Relaxed structures: Fd-3m ZnGa2O4(111) on P63/mmc MoSe2(0001)

2 cells of ZnGa2O4(111) on 6 of MoSe2(0001), with [1-10] along [1-100]; the film is strained by −2.6% and −2.6% in the plane and +1.8% along its normal. The learned potential PET-MAD placed the film on the substrate, for up to three pairs of terminations. DFT then relaxed up to 6 Å on each side of the interface, with the rest of the substrate held and the rest of the film rigid, and the same atoms of each slab alone.

The interface (32 Ga, 24 Mo, 64 O, 48 Se and 16 Zn atoms), relaxed in r2SCAN+rVV10:
184
Lattice="0 5.733 0 -9.9299 0 0 0 0 57.6" pbc="T T F"
Se -8.27 0.955 6.62
Se -4.96 0.955 6.62
Se -1.65 0.955 6.62
Se -9.925 3.822 6.62
Se -6.615 3.822 6.62
Se -3.305 3.822 6.62
Mo -9.927 1.91 8.275
Mo -6.617 1.91 8.275
Mo -3.307 1.91 8.275
Mo -8.272 4.777 8.275
Mo -4.962 4.777 8.275
Mo -1.652 4.777 8.275
Se -8.273 0.954 9.924
Se -4.963 0.954 9.924
Se -1.653 0.954 9.924
Se -9.928 3.821 9.924
Se -6.617 3.821 9.924
Se -3.308 3.821 9.924
Se -6.62 1.911 13.209
Se -3.31 1.911 13.209
Se 0 1.911 13.209
Se -8.275 4.777 13.209
Se -4.965 4.777 13.209
Se -1.655 4.777 13.209
Mo -8.275 0.956 14.868
Mo -4.965 0.956 14.868
Mo -1.655 0.956 14.868
Mo -6.62 3.822 14.868
Mo -3.31 3.822 14.868
Mo 0 3.822 14.868
Se -6.62 1.911 16.527
Se -3.31 1.911 16.527
Se 0 1.911 16.527
Se -8.275 4.777 16.527
Se -4.965 4.777 16.527
Se -1.655 4.777 16.527
Se -8.275 0.956 19.771
Se -4.965 0.956 19.771
Se -1.655 0.956 19.771
Se -6.62 3.822 19.771
Se -3.31 3.822 19.771
Se 0 3.822 19.771
Mo -6.62 1.911 21.431
Mo -3.31 1.911 21.431
Mo 0 1.911 21.431
Mo -8.275 4.777 21.431
Mo -4.965 4.777 21.431
Mo -1.655 4.777 21.431
Se -8.275 0.956 23.09
Se -4.965 0.956 23.09
Se -1.655 0.956 23.09
Se -6.62 3.822 23.09
Se -3.31 3.822 23.09
Se 0 3.822 23.09
Se -6.661 1.907 26.324
Se -3.28 1.908 26.348
Se -0.009 1.907 26.39
Se -8.318 4.778 26.372
Se -4.969 4.779 26.371
Se -1.628 4.778 26.359
Mo -1.645 0.933 28.045
Mo -8.282 0.963 28.039
Mo -4.988 1.028 27.982
Mo -6.679 3.782 27.993
Mo -3.248 3.809 28.001
Mo -0.024 3.808 28.055
Se -4.974 4.79 29.499
Se -6.638 1.918 29.704
Se -3.308 1.914 29.661
Se -8.291 4.771 29.677
Se -1.651 4.767 29.736
Se -0.005 1.895 29.758
Ga -5.002 4.791 31.838
Zn -3.27 1.925 32.431
Zn -8.378 4.787 32.438
O -4.255 0.386 32.8
O -9.179 0.617 32.799
O -1.537 1.923 32.821
O -9.18 3.226 32.8
O -4.253 3.463 32.8
O -6.522 4.789 32.805
O -1.745 4.79 32.943
O -6.592 1.923 32.995
Ga -0.833 0.494 33.862
Ga -8.323 1.922 33.868
Ga -0.833 3.352 33.864
Ga -5.863 0.536 34.083
Ga -5.864 3.311 34.083
Ga -3.26 4.79 34.083
O -0.021 1.922 34.989
O -4.989 4.79 34.995
O -0.183 4.79 35.129
O -2.437 0.381 35.18
O -7.416 0.605 35.19
O -5.105 1.924 35.212
O -7.416 3.241 35.189
O -2.438 3.466 35.181
Zn -3.292 1.923 35.919
Zn -8.354 4.789 35.888
Ga -1.645 4.79 36.425
Ga -6.686 1.923 36.459
Zn -0.035 1.923 36.936
Zn -4.989 4.79 37.011
O -0.933 0.368 37.712
O -5.895 0.613 37.713
O -8.161 1.926 37.712
O -5.898 3.235 37.712
O -0.93 3.479 37.713
O -3.196 4.792 37.712
O -3.342 1.925 37.833
O -8.307 4.791 37.833
Ga -7.48 0.491 38.883
Ga -2.513 0.492 38.884
Ga -4.997 1.924 38.883
Ga -7.478 3.358 38.884
Ga -2.515 3.358 38.883
Ga -0.032 4.79 38.883
O -6.651 1.924 39.934
O -1.686 4.79 39.934
O -9.062 0.369 40.053
O -4.094 0.614 40.055
O -1.833 1.924 40.055
O -4.097 3.236 40.053
O -9.059 3.481 40.055
O -6.798 4.791 40.055
Zn -0.033 1.925 40.766
Zn -4.998 4.792 40.766
Ga -3.342 1.925 41.329
Ga -8.307 4.791 41.329
Zn -6.65 1.924 41.891
Zn -1.685 4.791 41.891
O -7.553 0.368 42.603
O -2.585 0.613 42.604
O -4.851 1.926 42.603
O -2.588 3.235 42.603
O -7.55 3.479 42.604
O -9.816 4.792 42.603
O -0.032 1.925 42.724
O -4.997 4.791 42.724
Ga -9.133 0.492 43.775
Ga -4.17 0.491 43.774
Ga -1.687 1.924 43.774
Ga -9.135 3.358 43.774
Ga -4.168 3.358 43.775
Ga -6.652 4.79 43.774
O -3.341 1.924 44.826
O -8.306 4.79 44.826
O -5.752 0.369 44.944
O -0.784 0.614 44.946
O -8.453 1.924 44.946
O -0.787 3.236 44.944
O -5.749 3.481 44.946
O -3.488 4.791 44.946
Zn -6.66 1.925 45.681
Zn -1.682 4.792 45.723
Ga -0.062 1.926 46.242
Ga -4.97 4.793 46.218
Zn -8.35 4.793 46.746
Zn -3.297 1.927 46.78
O -4.255 0.386 47.464
O -9.184 0.607 47.468
O -1.53 1.925 47.496
O -9.185 3.244 47.467
O -4.255 3.465 47.466
O -6.551 4.793 47.481
O -1.703 4.791 47.64
O -6.653 1.927 47.72
Ga -5.775 0.449 48.625
Ga -8.39 1.926 48.606
Ga -5.777 3.405 48.627
Ga -0.896 0.491 48.78
Ga -0.897 3.359 48.781
Ga -3.322 4.791 48.786
O -9.91 1.926 49.682
O -5.046 4.793 49.667
O -2.477 0.369 49.811
O -2.478 3.478 49.81
O -0.186 4.792 49.782
O -7.381 0.599 49.946
O -5.118 1.925 49.944
O -7.381 3.253 49.95
Zn -8.397 4.792 50.142
Zn -3.241 1.923 50.23
Ga -6.64 1.925 50.932

The strained slab of Fd-3m ZnGa2O4(111) alone (32 Ga, 64 O and 16 Zn atoms), relaxed in r2SCAN+rVV10:
112
Lattice="0 5.733 0 -9.9299 0 0 0 0 33.6" pbc="T T F"
Ga -5.009 4.79 7.201
Zn -8.408 4.79 7.915
Zn -3.245 1.924 7.965
O -4.261 0.388 8.169
O -4.261 3.459 8.169
O -6.537 4.79 8.177
O -9.177 0.61 8.331
O -9.177 3.237 8.331
O -1.529 1.924 8.356
O -1.732 4.79 8.443
O -6.613 1.924 8.457
Ga -0.833 0.493 9.373
Ga -8.325 1.924 9.374
Ga -0.833 3.355 9.374
Ga -5.87 0.539 9.502
Ga -5.87 3.309 9.502
Ga -3.257 4.79 9.523
O -4.994 4.79 10.401
O -0.016 1.924 10.499
O -5.097 1.924 10.643
O -0.188 4.79 10.636
O -2.462 0.375 10.659
O -7.394 0.597 10.662
O -7.395 3.251 10.661
O -2.462 3.473 10.66
Zn -3.3 1.924 11.392
Zn -8.35 4.79 11.362
Ga -6.675 1.924 11.922
Ga -1.658 4.791 11.903
Zn -0.034 1.925 12.428
Zn -4.987 4.791 12.463
O -0.932 0.369 13.184
O -5.894 0.614 13.185
O -8.159 1.927 13.184
O -5.896 3.236 13.184
O -0.929 3.481 13.185
O -3.195 4.794 13.184
O -3.341 1.926 13.305
O -8.306 4.792 13.305
Ga -7.479 0.493 14.355
Ga -2.511 0.493 14.356
Ga -4.995 1.925 14.355
Ga -7.476 3.36 14.356
Ga -2.514 3.359 14.355
Ga -0.03 4.792 14.355
O -6.649 1.925 15.406
O -1.684 4.791 15.406
O -9.061 0.37 15.525
O -4.092 0.616 15.527
O -1.832 1.925 15.527
O -4.096 3.237 15.525
O -9.057 3.482 15.527
O -6.797 4.792 15.527
Zn -0.031 1.926 16.238
Zn -4.996 4.793 16.238
Ga -3.341 1.926 16.801
Ga -8.306 4.792 16.801
Zn -6.649 1.925 17.363
Zn -1.684 4.792 17.363
O -7.551 0.369 18.075
O -2.583 0.614 18.076
O -4.849 1.927 18.075
O -2.587 3.236 18.075
O -7.548 3.481 18.076
O -9.814 4.794 18.075
O -0.031 1.926 18.196
O -4.996 4.792 18.196
Ga -9.131 0.493 19.247
Ga -4.169 0.493 19.246
Ga -1.685 1.925 19.246
Ga -9.134 3.359 19.246
Ga -4.166 3.36 19.247
Ga -6.65 4.792 19.246
O -3.34 1.925 20.298
O -8.304 4.791 20.298
O -5.751 0.37 20.416
O -0.782 0.616 20.418
O -8.452 1.925 20.418
O -0.786 3.237 20.416
O -5.747 3.482 20.418
O -3.487 4.792 20.418
Zn -6.659 1.927 21.152
Zn -1.681 4.793 21.195
Ga -0.06 1.927 21.714
Ga -4.968 4.794 21.69
Zn -8.348 4.794 22.218
Zn -3.296 1.928 22.252
O -4.253 0.387 22.936
O -9.182 0.609 22.94
O -9.183 3.245 22.939
O -4.253 3.467 22.938
O -1.529 1.926 22.968
O -6.55 4.794 22.953
O -1.702 4.792 23.112
O -6.651 1.928 23.192
Ga -5.774 0.45 24.097
Ga -8.389 1.927 24.078
Ga -5.776 3.406 24.099
Ga -0.895 0.493 24.252
Ga -0.895 3.361 24.253
Ga -3.321 4.792 24.258
O -5.044 4.794 25.139
O -9.908 1.927 25.154
O -2.475 0.37 25.283
O -2.477 3.479 25.282
O -0.184 4.793 25.255
O -7.38 0.6 25.418
O -5.116 1.926 25.416
O -7.379 3.254 25.422
Zn -8.395 4.793 25.614
Zn -3.239 1.924 25.702
Ga -6.638 1.926 26.404
